Ca2Bi2S7 (Imma)

Ca2Bi2S7 was modelled from Sr2Bi2O7 (Imma; itself a constructed crystal) by replacing O by S, then replacing Sr by Ca.

The geometry is from r2SCAN (VASP, 520 eV cutoff) under symmetry constraints. Values from PBEsol (VASP), the machine-learned potential MACE-MPA-0 and GAM (VASP) follow a separate relaxation.

Computing times, on virtual CPUs of a shared AMD EPYC server
Method | k-points | One run
r2SCAN (VASP) | 4×4×4 | 3.1 min on 16 CPUs
PBEsol (VASP) | 4×4×4 | 4.2 min on 8 CPUs
GAM (VASP) | 4×4×4 | 4.1 min on 8 CPUs
MACE-MPA-0 | n/a | under 1 s on 1 CPU
One run is the wall time to compute the 22-atom cell from scratch, at fixed geometry with those k-points, plus any analysis of its bands, orbitals and charges, which differs between methods.

A machine-learned potential finds that this structure, once disturbed, distorts and gains at least 60 meV per atom. In a related crystal, the density of states within 0.4 eV of E_F still moved on a denser k-mesh. The formation energy's elemental references include the S8 molecule. GAM is a nonseparable gradient functional of the Minnesota family, made for molecules, including those with transition metals. The density of states is a broadened average over interpolated bands, and can be 20% or more from the value at the Fermi level itself.

The crystal is orthorhombic, Imma (No. 74), with a = 10.382 Å, b = 10.673 Å, c = 10.025 Å. Its sites are S 4e (0, 3/4, 0.0705), 8i (0.1093, 1/4, 0.5013), 16j (0.1288, 0.0129, 0.2434); Ca 4d (1/4, 1/4, 3/4), 4b (0, 0, 1/2); Bi 4c (1/4, 1/4, 1/4), 4a (0, 0, 0).

Formation energy (eV/atom): r2SCAN gives −0.790, PBEsol gives −0.730, MACE-MPA-0 gives −0.714
Volume per atom (Å³): r2SCAN gives 25.24, PBEsol gives 24.46, MACE-MPA-0 gives 25.28, GAM gives 26.37
Bulk modulus (GPa): MACE-MPA-0 gives 58
Density of states within 0.4 eV of E_F (states/eV per atom): r2SCAN gives 0.22, PBEsol gives 0.24, GAM gives 0.27

It has no band gap in r2SCAN, and the states at the Fermi level are mainly S p and Bi p.

At 0 K, MACE-MPA-0 finds it unstable, with imaginary vibration at the zone centre (down to 122i cm⁻¹).